Relaxed point defects in La3Te4 (I-43d)

Each is one defect in a periodic cell, named by the atoms that it adds and removes. Nearby atoms may have rearranged, and its site needn't be the most stable one. Unless it was free, the lattice is the bulk crystal's, which may come from another functional.

One La vacancy (La23Te32), relaxed in r2SCAN+rVV10:
55
Lattice="9.656 9.656 0 0 -9.656 9.656 9.656 0 -9.656" pbc="T T T"
Te 10.314 0.739 -8.965
Te 16.199 7.964 -7.982
La 15.685 4.811 -7.225
Te 12.845 3.153 -6.498
La 9.744 2.373 -6.08
Te 18.589 5.551 -5.551
Te 10.314 -0.739 -5.519
La 7.222 -1.233 -4.819
La 12.086 6.009 -4.85
Te 13.709 -0.744 -4.089
Te 15.214 5.562 -4.076
Te 13.735 8.923 -4.112
La 14.467 2.373 -3.693
Te 7.955 1.69 -3.108
Te 17.621 1.691 -3.137
Te 11.341 3.134 -3.126
La 8.449 -4.828 -2.414
La 10.869 -0.017 -2.431
La 8.449 4.828 -2.414
Te 11.34 -3.166 -1.68
Te 7.965 -1.691 -1.691
Te 11.341 6.522 -1.702
La 14.468 -2.392 -1.233
La 4.811 -2.373 -1.135
Te 15.214 4.094 -0.752
Te 4.053 0.744 -0.739
Te 13.735 0.733 -0.716
Te 5.557 4.116 -0.72
La 12.087 -6.107 0.041
La 7.154 1.162 0.041
La 16.878 1.233 -0.009
La 12.086 3.647 0.022
Te 8.933 -5.551 0.723
Te 10.355 0.739 0.722
Te 8.943 4.134 0.724
La 9.676 -2.423 1.181
La 9.744 7.283 1.252
Te 3.189 -3.153 1.67
Te 12.819 -3.13 1.681
Te 6.584 -1.723 1.675
La 6.029 -4.811 2.397
La 13.277 0 2.414
Te 12.819 3.13 3.147
Te 6.543 -7.964 3.153
Te 6.584 1.723 3.153
La 9.676 2.423 3.647
Te 8.943 -4.134 4.104
Te 10.355 -0.739 4.106
La 2.431 -3.549 4.787
La 7.154 -1.162 4.787
Te 5.557 -4.116 5.548
La 4.812 -7.264 6.061
Te 1.684 -6.49 6.508
La 10.869 0.017 7.259
Te 7.955 -1.69 7.936
